Relaxed structures: InAs/In0.6875Al0.3125As on GaSb(001)

Each layer is strained to the substrate's lattice, and an alloy is one quasirandom cell.

A superlattice of the two layers (Al6As48In42), relaxed in r2SCAN:
96
Lattice="8.6394 0 0 0 8.6394 0 0 0 35.5119" pbc="T T T"
In 0.005 0.002 0.814
In 4.315 0.002 0.831
In 0.005 4.316 0.772
In 4.315 4.317 0.819
As 2.155 0.002 2.332
As 6.485 0.001 2.322
As 2.147 4.317 2.314
As 6.492 4.318 2.304
In 2.156 2.163 3.831
In 6.485 2.163 3.823
In 2.156 6.476 3.827
In 6.485 6.476 3.822
As 4.322 2.161 5.331
As 8.638 2.16 5.34
As 4.322 6.478 5.329
As 8.639 6.479 5.339
In 0 0 6.847
In 4.321 0 6.841
In 0 4.32 6.844
In 4.321 4.32 6.84
As 2.161 4.32 8.348
As 6.479 4.32 8.349
As 2.161 0 8.355
As 6.48 0 8.356
In 2.159 2.164 9.861
In 6.482 2.164 9.862
In 2.159 6.476 9.86
In 6.482 6.475 9.861
As 0.001 2.172 11.376
As 4.32 2.166 11.366
As 0.001 6.468 11.375
As 4.32 6.473 11.365
In 0 -0.001 12.865
In 4.32 0 12.859
In 0 4.321 12.911
In 4.32 4.32 12.883
As 2.162 0 14.362
As 6.478 0 14.363
As 2.176 4.32 14.416
As 6.464 4.32 14.417
In 2.183 2.135 15.897
In 6.457 2.135 15.901
In 2.183 6.504 15.898
In 6.457 6.505 15.899
As 4.317 2.05 17.45
As 0.003 2.146 17.368
As 0.001 6.492 17.372
As 4.319 6.591 17.455
In 0.002 4.317 18.845
In 4.319 4.317 18.832
In 0.001 0.002 18.892
Al 4.318 0.003 18.865
As 2.28 0.004 20.291
As 6.358 0.012 20.279
As 2.166 4.314 20.333
As 6.475 4.306 20.321
In 2.204 2.159 21.834
In 6.436 2.159 21.833
In 2.206 6.479 21.817
In 6.438 6.479 21.785
As 8.624 6.488 23.239
As 8.638 2.152 23.287
As 4.32 2.263 23.415
As 4.341 6.375 23.369
Al 4.338 4.34 24.785
In 8.614 4.341 24.771
In 4.342 8.62 24.773
In 8.613 8.62 24.765
As 6.366 4.321 26.246
As 2.267 4.424 26.155
As 2.157 8.537 26.218
As 6.479 0 26.31
In 2.197 2.169 27.561
Al 6.443 2.162 27.567
Al 2.195 6.476 27.555
Al 6.446 6.478 27.56
As 0 6.457 28.778
As 8.537 2.18 28.872
As 4.322 6.576 28.904
As 4.425 2.065 28.998
Al 4.34 8.619 30.349
In 8.62 8.614 30.315
In 4.34 4.344 30.362
In 8.618 4.345 30.355
As 2.255 8.636 31.712
As 2.158 4.32 31.826
As 6.383 8.617 31.758
As 6.481 4.337 31.876
In 2.178 2.129 33.284
In 6.462 2.128 33.301
In 2.179 6.508 33.289
In 6.463 6.509 33.337
As 0.005 2.137 34.782
As 4.315 2.15 34.823
As 0.013 6.501 34.797
As 4.307 6.487 34.839
